Relaxed structures from a DFT study of an O vacancy holding one H in amorphous In-Ga-Zn oxide (In:Ga:Zn = 2:1:3)

They can include metastable forms and reference structures, such as a clean host or a free molecule. Learned potentials proposed many of the starting structures, and made any amorphous part.

A periodic cell (Ga12HIn24O89Zn36, charge -1), relaxed in r2SCAN:
162
Lattice="12.6289 0 0 0 12.6289 0 0 0 12.6289" pbc="T T T"
O 4.711 0.984 0.041
O 2.303 5.549 0.006
Ga 1.714 10.238 0.05
O 8.339 2.709 0.064
O 10.191 5.04 0.418
Zn 4.156 5.487 0.44
Zn 11.851 11.935 0.384
H 2.436 2.938 0.508
O 5.743 4.307 0.574
O 0.181 7.035 0.695
O 7.474 7.233 0.709
O 8.71 10.338 0.72
O 0.407 0.723 0.882
Zn 11.712 8.664 0.993
In 6.698 11.297 1.059
Zn 9.146 1.41 1.156
In 11.721 3.635 1.454
Zn 8.865 5.964 1.484
Zn 1.667 2.046 1.606
Zn 4.613 1.025 1.921
In 1.432 5.877 1.948
O 1.653 10.014 1.88
O 4.63 6.401 2.11
O 8.278 0.001 2.246
O 6.293 2.144 2.159
In 5.917 7.959 2.157
O 11.076 11.639 2.222
Ga 9.335 11.077 2.336
Ga 6.276 4.006 2.351
O 10.231 2.374 2.572
O 6.817 9.782 2.571
O 5.593 12.145 2.719
O 3.066 1.447 2.846
O 7.918 4.713 2.795
O 9.55 6.979 2.936
O 11.658 8.811 2.892
O 12.368 5.115 2.998
Zn 0.051 10.437 2.965
O 0.393 2.422 3.067
O 2.559 4.453 3.092
In 11.68 0.853 3.161
Ga 2.472 9.085 3.225
O 4.284 9.179 3.167
Zn 11.397 6.742 3.298
O 2.148 7.255 3.426
O 0.582 12.121 3.747
In 6.937 0.881 3.81
Ga 5.044 10.739 3.783
Zn 9.198 3.455 3.864
O 5.182 4.187 3.853
Zn 3.836 2.803 4.042
In 3.843 5.91 4.014
O 9.158 10.35 3.99
O 6.596 7.624 4.137
Ga 7.652 9.237 4.292
In 8.265 6.272 4.44
In 2.229 0.465 4.486
In 0.986 3.906 4.458
Zn 10.615 8.779 4.632
O 3.599 11.542 4.628
O 1.487 9.532 4.765
O 7.785 2.548 4.952
O 5.197 1.591 5.08
O 11.107 0.406 5.237
O 9.706 4.792 5.228
O 11.852 7.036 5.213
O 6.2 10.16 5.186
O 2.337 2.39 5.397
O 8.879 8.156 5.365
Zn 12.495 11.479 5.484
O 7.9 12.555 5.482
Zn 6.069 3.615 5.554
In 1.251 7.534 5.562
Zn 9.684 11.489 5.634
O 1.95 5.497 5.661
O 12.109 3.364 5.832
O 7.1 5.238 5.849
O 4.549 6.363 5.931
Zn 5.229 8.405 5.869
O 11.319 10.096 5.891
Zn 11.43 5.269 6.02
In 2.769 10.634 6.325
O 1.353 12.229 6.449
Ga 8.003 1.552 6.54
Ga 11.392 1.799 6.49
O 3.47 8.737 6.57
Zn 8.647 4.612 6.875
In 6.786 11.283 6.937
Zn 6.286 6.452 7.049
In 4.614 1.243 7.073
O 8.818 10.539 7.136
O 9.724 1.647 7.193
Zn 1.591 2.407 7.227
O 4.892 3.488 7.232
In 3.393 5.113 7.236
Zn 8.722 8.479 7.283
O 4.631 11.587 7.3
O 6.656 8.387 7.353
Zn 11.939 9.141 7.5
O 0.896 7.945 7.614
O 6.669 0.789 7.692
O 11.651 5.475 7.948
O 8.697 6.325 7.904
O 12.544 1.599 7.993
O 7.86 3.255 7.968
O 2.944 1.372 8.286
O 1.822 4.079 8.275
Zn 2.793 8.459 8.41
O 10.443 8.318 8.566
O 2.278 10.706 8.563
In 0.699 12.199 8.608
Ga 10.35 6.484 8.722
O 5.828 5.846 8.799
O 11.962 10.603 8.815
In 0.813 6.037 8.921
O 2.905 6.537 8.88
Zn 9.098 2.155 8.969
Ga 4.043 11.036 9.002
Zn 9.189 10.952 8.958
In 6.096 3.741 9.131
O 7.023 10.885 9.059
Zn 6.349 9.019 9.193
Zn 2.964 2.833 9.63
Zn 12.526 3.053 9.642
Zn 7.652 6.35 9.581
O 4.422 9.28 9.56
O 9.201 0.258 9.724
In 6.771 0.123 9.921
Zn 4.295 5.935 10.106
O 4.667 12.294 10.145
O 6.673 2.121 10.32
O 10.548 2.672 10.251
O 4.319 3.975 10.282
O 9.952 5.821 10.389
O 0.152 7.523 10.45
O 12.409 0.143 10.478
O 7.355 8.021 10.508
In 11.542 9.332 10.46
O 0.175 4.798 10.646
Ga 10.738 0.835 10.676
O 9.584 10.207 10.694
O 1.433 2.391 10.75
O 7.389 4.818 10.802
In 9.247 4.042 11.408
Zn 4.471 8.816 11.544
Zn 1.222 0.752 11.731
O 4.844 6.866 11.72
In 11.534 6.181 11.761
Zn 1.586 7.252 11.85
Zn 8.976 11.676 11.803
O 2.581 8.834 11.941
Ga 4.242 12.01 11.906
In 8.6 8.64 12.013
O 2.412 11.802 11.988
O 7.219 12.465 12.015
Zn 1.298 3.856 12.095
Zn 6.579 6.003 12.096
O 10.574 8.092 12.148
O 10.29 0.369 12.419
In 6.325 2.335 12.364
O 12.469 10.177 12.358
O 5.073 10.459 12.563

A periodic cell (Ga12HIn24O89Zn36, charge -1), relaxed in HSE06:
162
Lattice="12.6289 0 0 0 12.6289 0 0 0 12.6289" pbc="T T T"
O 4.741 0.987 0.038
O 8.309 2.693 0.038
O 2.295 5.554 0.032
Ga 1.714 10.249 0.059
O 10.175 5.038 0.41
Zn 11.846 11.947 0.391
H 2.442 2.932 0.519
Zn 4.153 5.519 0.459
O 5.73 4.311 0.591
O 0.156 7.009 0.698
O 7.471 7.245 0.714
O 8.717 10.326 0.726
O 0.434 0.706 0.85
Zn 11.714 8.655 0.98
Zn 9.126 1.415 1.148
In 6.697 11.287 1.062
In 11.723 3.631 1.454
Zn 8.852 5.963 1.491
Zn 1.663 2.015 1.617
Zn 4.631 1.026 1.918
O 1.661 10.012 1.89
In 1.414 5.863 1.952
O 4.652 6.41 2.134
O 8.266 -0.001 2.24
O 6.292 2.151 2.186
In 5.931 7.96 2.186
O 11.066 11.667 2.228
Ga 9.331 11.088 2.332
Ga 6.263 4.006 2.364
O 10.224 2.375 2.567
O 6.83 9.774 2.563
O 5.603 12.138 2.725
O 3.076 1.427 2.85
O 7.897 4.724 2.805
O 9.546 6.966 2.942
O 11.652 8.822 2.882
Zn 0.051 10.447 2.943
O 12.365 5.105 3.002
O 0.376 2.405 3.066
O 2.543 4.455 3.096
In 11.657 0.86 3.189
Ga 2.479 9.075 3.23
O 4.289 9.19 3.174
Zn 11.393 6.736 3.293
O 2.149 7.247 3.407
In 6.932 0.883 3.815
Ga 5.035 10.751 3.794
O 0.566 12.123 3.754
Zn 9.18 3.469 3.861
O 5.16 4.182 3.857
In 3.825 5.897 4.009
O 9.161 10.364 3.984
Zn 3.837 2.777 4.058
O 6.605 7.646 4.157
Ga 7.659 9.257 4.292
In 0.981 3.887 4.447
In 8.271 6.288 4.45
In 2.221 0.451 4.475
Zn 10.626 8.79 4.63
O 3.591 11.545 4.638
O 1.516 9.501 4.782
O 7.776 2.549 4.953
O 5.201 1.582 5.089
O 11.104 0.412 5.248
O 9.696 4.801 5.23
O 11.845 7.037 5.201
O 6.215 10.188 5.181
O 2.315 2.369 5.38
O 8.884 8.171 5.354
Zn 6.071 3.632 5.549
In 1.228 7.516 5.545
Zn 12.488 11.491 5.492
O 7.899 12.567 5.479
O 1.93 5.492 5.647
Zn 9.678 11.478 5.638
O 12.103 3.364 5.814
O 7.098 5.26 5.841
O 4.52 6.359 5.922
Zn 5.26 8.422 5.857
O 11.327 10.096 5.901
Zn 11.425 5.265 6.018
In 2.775 10.64 6.333
Ga 8.008 1.557 6.533
Ga 11.398 1.807 6.493
O 1.355 12.216 6.45
O 3.534 8.786 6.596
Zn 8.63 4.623 6.877
In 6.79 11.304 6.938
In 4.643 1.248 7.074
Zn 6.252 6.441 7.051
O 8.804 10.543 7.139
O 9.725 1.679 7.18
Zn 1.61 2.384 7.229
O 4.891 3.507 7.223
In 3.371 5.104 7.211
Zn 8.721 8.471 7.274
O 4.649 11.604 7.303
O 6.662 8.369 7.358
Zn 11.953 9.129 7.51
O 0.922 7.933 7.593
O 6.684 0.797 7.69
O 11.668 5.499 7.94
O 8.714 6.322 7.91
O 12.555 1.583 7.976
O 7.855 3.26 7.973
O 2.989 1.392 8.271
O 1.829 4.077 8.258
Zn 2.83 8.434 8.388
O 10.45 8.311 8.566
O 2.287 10.742 8.559
In 0.685 12.178 8.601
Ga 10.361 6.483 8.726
O 5.85 5.834 8.809
O 11.993 10.574 8.838
In 0.82 6.037 8.921
O 2.91 6.514 8.868
Zn 9.094 2.147 8.962
Ga 4.049 11.043 8.994
Zn 9.162 10.953 8.969
In 6.099 3.738 9.119
O 7.016 10.897 9.051
Zn 6.352 9.021 9.194
Zn 2.969 2.845 9.618
Zn 7.665 6.345 9.581
O 4.424 9.291 9.565
O 9.204 0.258 9.717
Zn 12.525 3.05 9.665
In 6.763 0.119 9.938
Zn 4.305 5.918 10.097
O 4.674 12.284 10.151
O 6.653 2.115 10.314
O 10.535 2.67 10.258
O 4.344 3.962 10.282
O 12.406 0.166 10.448
O 9.967 5.796 10.38
O 0.145 7.517 10.45
O 7.364 8.02 10.518
In 11.538 9.316 10.465
O 0.183 4.81 10.636
Ga 10.732 0.834 10.672
O 1.444 2.401 10.744
O 9.59 10.193 10.694
O 7.396 4.824 10.822
In 9.239 4.04 11.418
Zn 4.444 8.826 11.544
Zn 1.232 0.747 11.705
O 4.83 6.867 11.715
In 11.527 6.167 11.756
Zn 8.982 11.658 11.808
Zn 1.565 7.254 11.868
Ga 4.255 12.013 11.911
In 8.604 8.639 12.017
O 2.563 8.833 11.964
O 2.429 11.799 11.99
O 7.217 12.402 11.997
Zn 1.293 3.855 12.104
Zn 6.572 6.036 12.086
O 10.567 8.081 12.136
In 6.288 2.398 12.335
O 10.285 0.365 12.407
O 12.47 10.179 12.364
O 5.067 10.464 12.579

A periodic cell (Ga12HIn24O89Zn36, charge +1), relaxed in r2SCAN:
162
Lattice="12.6289 0 0 0 12.6289 0 0 0 12.6289" pbc="T T T"
O 4.678 1.052 0.001
O 8.344 2.737 0.094
O 2.267 5.455 0.053
Ga 1.745 10.215 0.098
H 12.497 1.533 0.441
Zn 11.726 11.837 0.37
O 10.228 5.027 0.454
Zn 4.136 5.466 0.47
O 0.414 0.738 0.595
O 5.721 4.279 0.588
O 0.186 7.043 0.72
O 7.486 7.231 0.732
O 8.775 10.396 0.757
Zn 11.713 8.673 1.04
In 6.746 11.301 1.084
Zn 9.08 1.434 1.21
In 11.694 3.688 1.534
Zn 8.856 5.941 1.507
Zn 4.647 1.053 1.885
O 1.687 10.126 1.938
In 1.44 5.919 1.99
Zn 1.405 1.161 2.156
O 6.279 2.159 2.231
O 4.721 6.274 2.171
In 5.947 7.905 2.186
O 8.275 0.023 2.307
O 11.11 11.794 2.289
Ga 6.21 4.035 2.388
Ga 9.373 11.131 2.385
O 10.124 2.434 2.647
O 6.824 9.78 2.594
O 5.572 12.133 2.698
O 3.092 1.412 2.845
O 7.851 4.759 2.832
O 9.554 6.997 2.924
O 11.674 8.932 2.913
O 0.21 2.434 2.993
O 12.353 5.144 2.998
Zn 0.093 10.571 3.001
O 2.529 4.445 3.102
O 4.313 9.091 3.086
Zn 11.386 6.79 3.316
Ga 2.503 9.17 3.287
In 11.453 0.955 3.462
O 2.166 7.302 3.451
Ga 5.124 10.638 3.702
O 0.722 12.378 3.681
In 6.827 0.856 3.88
Zn 9.03 3.483 3.92
O 5.146 4.144 3.933
Zn 3.749 2.852 4.04
O 9.192 10.396 4.028
In 3.814 5.909 4.051
O 6.606 7.66 4.191
Ga 7.696 9.265 4.316
In 0.935 3.889 4.443
In 8.291 6.321 4.468
O 3.548 11.228 4.504
In 2.606 0.416 4.684
Zn 10.666 8.84 4.665
O 1.424 9.558 4.794
O 7.574 2.571 5.026
O 4.822 1.265 5.077
O 11.845 7.049 5.214
O 6.233 10.176 5.184
O 9.669 4.793 5.252
O 11.145 0.358 5.422
O 2.25 2.418 5.377
O 8.927 8.192 5.377
Zn 0.01 11.489 5.436
O 7.9 12.593 5.521
Zn 6.037 3.803 5.65
In 1.245 7.532 5.567
O 1.917 5.484 5.66
Zn 9.713 11.478 5.719
O 12.04 3.355 5.797
Zn 5.27 8.387 5.827
O 7.13 5.346 5.909
O 11.386 10.168 5.902
Zn 11.402 5.28 6.021
O 4.561 6.277 5.966
In 2.813 10.539 6.358
O 1.476 12.213 6.448
O 3.484 8.631 6.538
Ga 7.966 1.591 6.589
Ga 11.372 1.845 6.604
Zn 8.649 4.669 6.931
In 6.785 11.276 6.95
Zn 6.265 6.508 7.124
In 4.61 1.239 7.177
O 9.688 1.692 7.24
Zn 1.61 2.415 7.227
O 4.878 3.468 7.242
In 3.346 5.103 7.248
O 8.819 10.528 7.171
Zn 8.715 8.475 7.301
O 4.62 11.553 7.313
O 6.647 8.436 7.368
Zn 11.958 9.169 7.508
O 0.907 7.95 7.622
O 6.644 0.793 7.726
O 11.634 5.488 7.948
O 8.698 6.388 7.949
O 12.571 1.628 8.034
O 7.839 3.288 7.976
O 1.784 4.07 8.316
O 2.907 1.387 8.36
Zn 2.828 8.422 8.419
O 10.489 8.341 8.611
O 2.292 10.66 8.58
In 0.732 12.179 8.571
Ga 10.358 6.509 8.75
O 11.978 10.624 8.827
O 5.85 5.87 8.86
In 0.791 6.08 8.92
O 2.899 6.51 8.907
Zn 9.026 2.163 9.036
Zn 9.184 10.947 8.99
Ga 4.055 11.003 9.027
O 7.022 10.897 9.081
In 6.112 3.767 9.16
Zn 6.364 9.026 9.225
Zn 12.553 3.087 9.613
O 4.426 9.253 9.591
Zn 2.956 2.892 9.671
Zn 7.678 6.373 9.652
O 9.225 0.254 9.756
In 6.76 0.124 9.941
Zn 4.302 5.942 10.135
O 4.656 12.296 10.151
O 6.766 2.133 10.312
O 10.556 2.685 10.252
O 4.353 3.974 10.314
O 12.469 0.176 10.444
O 9.922 5.858 10.42
O 0.172 7.54 10.485
In 11.547 9.339 10.459
Ga 10.783 0.85 10.647
O 0.09 4.83 10.611
O 7.351 8.05 10.564
O 9.602 10.239 10.736
O 7.398 4.819 10.848
O 1.479 2.486 10.899
In 9.267 4.045 11.422
Zn 1.453 0.681 11.461
Zn 4.495 8.808 11.582
In 11.506 6.238 11.774
O 4.825 6.85 11.774
Zn 8.977 11.744 11.796
Zn 1.599 7.229 11.877
Ga 4.31 12.014 11.932
O 2.611 8.799 12.035
O 7.213 12.505 12.047
Zn 1.049 3.954 12.115
Zn 6.569 5.998 12.133
In 8.606 8.681 12.055
O 2.467 11.795 12.058
O 10.581 8.13 12.184
In 6.334 2.374 12.345
O 10.336 0.43 12.423
O 12.5 10.188 12.389
O 5.127 10.465 12.567

A periodic cell (Ga12HIn24O89Zn36, charge +1), relaxed in HSE06:
162
Lattice="12.6289 0 0 0 12.6289 0 0 0 12.6289" pbc="T T T"
O 4.682 1.04 0.03
O 2.285 5.502 0.037
O 8.316 2.728 0.091
Ga 1.734 10.214 0.089
Zn 11.837 11.912 0.423
H 12.491 1.569 0.499
O 10.275 4.962 0.46
Zn 4.151 5.519 0.479
O 5.702 4.28 0.613
O 0.159 7.019 0.689
O 7.495 7.208 0.737
O 8.743 10.362 0.742
O 0.472 0.866 0.752
Zn 11.714 8.676 1.007
In 6.718 11.267 1.086
Zn 9.088 1.412 1.177
Zn 8.855 5.91 1.51
In 11.66 3.706 1.633
Zn 4.631 1.013 1.921
Zn 1.698 2.52 1.89
O 1.664 10.015 1.916
In 1.396 5.918 1.952
O 6.274 2.138 2.238
O 4.663 6.344 2.185
In 5.94 7.917 2.22
O 11.074 11.729 2.244
O 8.278 0.011 2.292
Ga 6.217 3.996 2.393
Ga 9.348 11.099 2.36
O 10.187 2.409 2.603
O 6.853 9.742 2.563
O 5.595 12.127 2.719
O 3.04 1.491 2.791
O 7.852 4.721 2.833
O 2.412 4.32 2.917
O 9.547 6.927 2.945
O 11.629 8.842 2.903
O 12.35 5.147 3.029
Zn 0.102 10.406 3.07
O 0.238 2.415 3.162
Ga 2.51 9.066 3.232
O 4.312 9.17 3.172
In 11.533 0.862 3.352
Zn 11.38 6.784 3.353
O 2.172 7.228 3.413
Ga 5.029 10.746 3.794
O 0.512 12.154 3.782
In 6.921 0.858 3.858
Zn 9.099 3.485 3.914
O 5.096 4.134 3.905
In 3.781 5.827 4.035
O 9.169 10.383 4.013
Zn 3.911 2.645 4.182
O 6.6 7.655 4.197
Ga 7.656 9.271 4.303
In 2.204 0.437 4.433
In 0.956 3.9 4.514
In 8.27 6.305 4.471
O 3.544 11.516 4.592
Zn 10.617 8.834 4.662
O 1.483 9.509 4.739
O 7.718 2.552 5.006
O 5.17 1.44 5.126
O 11.887 7.035 5.236
O 6.207 10.205 5.181
O 9.684 4.808 5.261
O 11.084 0.425 5.367
O 2.29 2.349 5.364
O 8.893 8.182 5.362
O 7.912 12.574 5.528
Zn 6.081 3.688 5.606
O 2.028 5.466 5.555
In 1.271 7.535 5.562
Zn 12.482 11.521 5.562
Zn 9.662 11.469 5.701
Zn 5.239 8.404 5.832
O 12.097 3.392 5.885
O 7.109 5.294 5.874
O 4.533 6.338 5.939
O 11.333 10.111 5.938
Zn 11.395 5.295 6.062
In 2.787 10.648 6.337
O 3.471 8.748 6.535
O 1.374 12.233 6.47
Ga 7.997 1.565 6.584
Ga 11.378 1.853 6.59
Zn 8.628 4.652 6.922
In 6.784 11.289 6.959
In 4.645 1.22 7.135
Zn 6.249 6.473 7.081
Zn 1.63 2.374 7.235
O 4.89 3.48 7.229
In 3.402 5.106 7.243
O 8.791 10.515 7.179
O 9.707 1.701 7.255
Zn 8.694 8.461 7.286
O 4.639 11.583 7.316
O 6.631 8.4 7.36
Zn 11.959 9.127 7.538
O 0.926 7.915 7.603
O 6.679 0.788 7.737
O 8.708 6.367 7.946
O 12.571 1.619 8.04
O 7.843 3.277 7.995
O 11.647 5.507 7.984
O 2.974 1.393 8.32
O 1.827 4.087 8.256
Zn 2.841 8.432 8.384
O 10.478 8.325 8.634
O 2.298 10.718 8.56
In 0.711 12.167 8.604
O 5.85 5.838 8.829
Ga 10.351 6.501 8.772
In 0.813 6.052 8.921
O 2.909 6.512 8.886
O 12.009 10.588 8.86
Zn 9.035 2.141 9.036
Zn 9.139 10.936 9.007
Ga 4.056 11.024 9.017
In 6.11 3.744 9.149
O 7.004 10.901 9.084
Zn 6.354 9.02 9.212
Zn 2.983 2.873 9.634
Zn 12.545 3.035 9.649
Zn 7.653 6.359 9.624
O 4.42 9.272 9.574
O 9.224 0.242 9.768
In 6.749 0.115 9.968
Zn 4.314 5.93 10.118
O 4.658 12.285 10.17
O 6.721 2.119 10.333
O 10.542 2.667 10.289
O 4.361 3.969 10.3
O 9.933 5.815 10.432
O 12.475 0.209 10.462
O 0.152 7.514 10.466
In 11.524 9.325 10.471
O 0.112 4.8 10.635
O 7.353 8.037 10.554
Ga 10.77 0.829 10.663
O 9.591 10.216 10.739
O 7.4 4.82 10.85
O 1.518 2.473 10.88
In 9.247 4.029 11.43
Zn 1.409 0.705 11.586
Zn 4.47 8.821 11.559
In 11.505 6.22 11.755
O 4.83 6.859 11.752
Zn 8.992 11.715 11.826
Zn 1.583 7.243 11.851
Ga 4.288 12.016 11.941
In 8.597 8.659 12.049
O 2.59 8.807 12.002
Zn 1.154 3.961 12.083
Zn 6.57 6.015 12.119
O 2.453 11.787 12.061
O 7.214 12.457 12.052
O 10.566 8.103 12.168
O 10.354 0.411 12.431
In 6.302 2.386 12.353
O 12.49 10.2 12.389
O 5.095 10.466 12.582

A periodic cell (Ga12HIn24O89Zn36, charge +1), relaxed in r2SCAN:
162
Lattice="12.6289 0 0 0 12.6289 0 0 0 12.6289" pbc="T T T"
O 2.391 5.53 0.016
Ga 1.672 10.23 0.034
O 4.554 1.031 0.09
O 10.133 4.993 0.447
Zn 4.261 5.568 0.499
Zn 11.801 11.913 0.453
O 0.31 0.809 0.652
O 5.644 4.228 0.657
O 0.195 6.999 0.679
O 7.488 7.286 0.783
O 8.676 10.335 0.754
Zn 11.752 8.659 1.011
In 6.664 11.274 1.093
Zn 9.069 1.386 1.164
In 11.615 3.532 1.546
Zn 8.814 5.925 1.541
Zn 1.449 1.506 1.88
In 1.413 5.806 1.917
O 1.625 10.039 1.868
Zn 4.589 0.998 1.97
O 6.265 2.121 2.208
O 4.669 6.371 2.201
In 5.925 7.946 2.225
O 11.049 11.66 2.289
O 8.241 12.597 2.273
Ga 6.207 3.999 2.409
Ga 9.309 11.055 2.367
O 6.792 9.786 2.632
O 10.085 2.322 2.654
O 5.556 12.124 2.741
O 3.011 1.417 2.872
O 7.855 4.7 2.86
O 11.664 8.8 2.899
O 12.342 5.074 2.973
O 9.527 6.928 2.994
Zn 0.055 10.444 3.018
O 0.21 2.371 3.111
O 2.53 4.399 3.058
Ga 2.454 9.061 3.178
O 4.263 9.156 3.169
Zn 11.383 6.707 3.285
In 11.457 0.833 3.386
O 2.117 7.231 3.382
In 6.896 0.842 3.821
Ga 5.045 10.699 3.799
O 0.548 12.2 3.753
Zn 9.098 3.452 3.93
O 5.141 4.165 3.936
O 9.168 10.295 4.006
Zn 3.79 2.802 4.053
In 3.786 5.879 4.053
O 6.588 7.605 4.21
Ga 7.65 9.212 4.334
In 0.951 3.899 4.428
In 8.246 6.239 4.525
In 2.24 0.44 4.606
Zn 10.609 8.714 4.631
O 1.463 9.546 4.714
O 3.61 11.528 4.652
O 7.724 2.483 5.007
O 5.146 1.565 5.085
O 11.849 6.995 5.201
O 6.186 10.126 5.217
O 9.668 4.744 5.307
O 11.047 0.353 5.415
O 2.293 2.412 5.378
O 8.877 8.136 5.404
In 1.24 7.545 5.505
Zn 12.503 11.426 5.487
O 7.907 12.435 5.47
Zn 6.044 3.589 5.618
O 1.976 5.501 5.635
Zn 9.684 11.342 5.685
O 12.142 3.371 5.872
Zn 5.228 8.349 5.856
O 11.312 10.056 5.897
O 7.107 5.176 5.964
Zn 11.4 5.255 6.028
O 4.581 6.319 5.955
In 2.794 10.59 6.32
Ga 8.066 1.375 6.467
Ga 11.369 1.84 6.546
O 3.45 8.682 6.525
O 1.351 12.164 6.455
Zn 8.654 4.545 6.988
In 6.772 11.188 6.983
In 4.675 1.201 7.082
Zn 6.291 6.446 7.106
O 9.656 1.927 7.164
Zn 1.533 2.508 7.184
O 8.805 10.474 7.21
In 3.415 5.128 7.251
Zn 8.685 8.432 7.317
O 4.664 11.581 7.327
O 4.896 3.455 7.366
O 6.618 8.393 7.402
Zn 11.922 9.168 7.53
O 0.883 7.983 7.554
O 6.751 0.827 7.707
O 8.721 6.42 7.908
O 12.566 1.589 7.971
O 11.633 5.459 7.969
O 2.902 1.318 8.151
O 1.808 4.134 8.29
Zn 2.801 8.509 8.398
O 7.995 3.6 8.49
O 2.312 10.661 8.544
In 0.732 12.176 8.584
In 0.816 6.128 8.717
O 10.52 8.319 8.684
Ga 10.364 6.489 8.766
O 2.89 6.594 8.85
O 5.786 5.88 8.87
O 12.019 10.596 8.885
Zn 9.11 2.178 9.007
Zn 9.1 10.938 9.029
Ga 4.066 11.015 9.025
O 6.983 10.887 9.121
In 6.049 3.82 9.279
Zn 6.361 8.974 9.269
Zn 3.139 2.699 9.418
Zn 7.719 6.266 9.581
O 4.435 9.266 9.587
O 9.148 0.287 9.724
Zn 12.585 2.7 9.735
In 6.731 0.167 9.943
Zn 4.269 6.113 10.115
O 4.623 12.305 10.157
O 10.572 2.646 10.322
O 12.431 0.383 10.365
O 6.229 2.103 10.376
O 4.011 4.127 10.384
O 9.925 5.792 10.411
O 0.142 7.287 10.426
In 11.509 9.292 10.471
O 7.354 7.935 10.589
Ga 10.683 0.815 10.729
O 1.693 2.382 10.749
O 9.55 10.21 10.74
O 7.297 4.871 10.935
O 0.086 4.489 11.015
In 9.177 4.021 11.4
Zn 2.228 4.089 11.426
Zn 1.307 0.737 11.642
Zn 4.407 8.902 11.586
H 12.534 3.893 11.778
In 11.462 6.165 11.828
O 4.796 6.965 11.766
Zn 1.573 7.216 11.829
Zn 8.889 11.67 11.835
O 2.504 8.831 11.889
Ga 4.217 12.043 11.927
Zn 6.609 6.306 11.987
O 2.388 11.776 11.965
O 7.137 12.474 12.041
In 8.618 8.653 12.064
O 10.599 8.1 12.153
O 10.247 0.302 12.443
In 6.236 2.332 12.442
O 12.429 10.185 12.352
O 8.288 2.6 12.595
O 5.019 10.491 12.607

A periodic cell (Ga12HIn24O89Zn36, charge +1), relaxed in HSE06:
162
Lattice="12.6289 0 0 0 12.6289 0 0 0 12.6289" pbc="T T T"
O 2.396 5.518 0.04
Ga 1.673 10.231 0.036
O 4.579 1.007 0.1
O 10.102 5.022 0.434
Zn 4.279 5.583 0.499
Zn 11.798 11.913 0.469
O 0.394 0.726 0.661
O 5.598 4.183 0.683
O 0.176 6.964 0.68
O 7.482 7.311 0.772
O 8.682 10.334 0.756
Zn 11.766 8.643 0.996
In 6.664 11.268 1.101
Zn 9.064 1.396 1.174
In 11.632 3.527 1.531
Zn 8.786 5.934 1.541
Zn 1.442 1.573 1.877
In 1.399 5.781 1.917
O 1.629 10.021 1.868
Zn 4.596 0.984 1.98
O 6.264 2.109 2.238
O 4.686 6.384 2.207
In 5.935 7.951 2.239
O 11.038 11.673 2.295
O 8.23 12.595 2.273
Ga 6.194 3.981 2.419
Ga 9.304 11.064 2.365
O 6.813 9.772 2.616
O 10.091 2.319 2.661
O 5.569 12.112 2.756
O 3.011 1.407 2.872
O 7.83 4.705 2.862
O 11.654 8.799 2.886
O 12.347 5.063 2.987
O 9.515 6.917 2.997
Zn 0.066 10.427 3.022
O 2.515 4.393 3.066
O 0.21 2.344 3.15
Ga 2.466 9.042 3.171
O 4.271 9.173 3.171
Zn 11.369 6.692 3.279
In 11.451 0.829 3.391
O 2.126 7.214 3.36
In 6.898 0.841 3.833
Ga 5.023 10.716 3.82
O 0.523 12.178 3.774
Zn 9.088 3.463 3.924
O 5.122 4.158 3.938
In 3.778 5.866 4.033
O 9.166 10.311 4.004
Zn 3.791 2.775 4.07
O 6.586 7.625 4.219
Ga 7.649 9.231 4.323
In 0.946 3.888 4.432
In 8.241 6.252 4.522
In 2.206 0.436 4.585
Zn 10.614 8.723 4.629
O 1.486 9.511 4.711
O 3.591 11.547 4.663
O 7.725 2.485 5.014
O 5.16 1.564 5.099
O 11.837 7.002 5.188
O 6.198 10.156 5.209
O 9.654 4.76 5.303
O 11.038 0.369 5.415
O 2.277 2.393 5.37
O 8.872 8.149 5.382
In 1.214 7.529 5.479
Zn 12.471 11.46 5.512
O 7.903 12.45 5.481
Zn 6.048 3.602 5.615
O 1.951 5.502 5.625
Zn 9.671 11.332 5.691
Zn 5.25 8.367 5.838
O 12.13 3.375 5.866
O 7.098 5.204 5.95
O 4.544 6.319 5.938
O 11.313 10.058 5.909
Zn 11.389 5.257 6.026
In 2.783 10.604 6.321
Ga 8.066 1.389 6.475
Ga 11.369 1.849 6.549
O 3.504 8.74 6.537
O 1.343 12.163 6.459
Zn 8.635 4.58 6.985
In 6.771 11.215 6.982
In 4.691 1.211 7.081
Zn 6.239 6.431 7.106
O 9.662 1.912 7.173
Zn 1.546 2.492 7.188
In 3.394 5.119 7.221
O 8.785 10.468 7.216
Zn 8.656 8.423 7.289
O 4.678 11.603 7.325
O 4.894 3.477 7.365
O 6.61 8.37 7.402
O 0.911 7.982 7.525
Zn 11.942 9.169 7.544
O 6.755 0.838 7.712
O 8.756 6.435 7.907
O 12.573 1.582 7.962
O 11.658 5.493 7.957
O 2.935 1.335 8.14
O 1.817 4.141 8.272
Zn 2.845 8.5 8.372
O 7.971 3.59 8.458
O 2.319 10.7 8.534
In 0.724 12.172 8.582
In 0.834 6.145 8.7
O 10.56 8.321 8.712
Ga 10.39 6.5 8.773
O 2.905 6.583 8.82
O 5.816 5.872 8.886
O 12.051 10.589 8.911
Zn 9.111 2.195 9.006
Zn 9.075 10.945 9.038
Ga 4.071 11.033 9.013
O 6.974 10.902 9.111
In 6.054 3.819 9.281
Zn 6.358 8.98 9.262
Zn 3.134 2.714 9.413
Zn 7.747 6.255 9.569
O 4.434 9.286 9.587
O 9.14 0.288 9.732
Zn 12.583 2.662 9.77
In 6.728 0.17 9.955
Zn 4.271 6.093 10.099
O 4.638 12.299 10.161
O 12.42 0.423 10.345
O 10.54 2.648 10.339
O 6.239 2.109 10.381
O 4.014 4.126 10.39
O 9.942 5.766 10.393
O 0.156 7.251 10.424
In 11.503 9.293 10.477
O 7.379 7.943 10.585
Ga 10.666 0.821 10.734
O 9.552 10.209 10.743
O 1.713 2.369 10.755
O 7.308 4.885 10.947
O 0.087 4.46 11.035
In 9.164 4.027 11.432
Zn 2.224 4.081 11.441
Zn 1.323 0.71 11.629
Zn 4.379 8.908 11.581
O 4.785 6.966 11.749
H 12.534 3.886 11.807
In 11.458 6.147 11.817
Zn 1.562 7.2 11.846
Zn 8.892 11.669 11.845
Zn 6.619 6.387 11.926
O 2.489 8.814 11.915
O 2.411 11.743 11.93
Ga 4.235 12.028 11.926
O 7.131 12.438 12.034
O 10.604 8.092 12.132
In 8.634 8.663 12.066
O 10.251 0.302 12.443
In 6.217 2.342 12.44
O 12.433 10.179 12.351
O 8.264 2.591 12.594
O 5.028 10.484 12.615
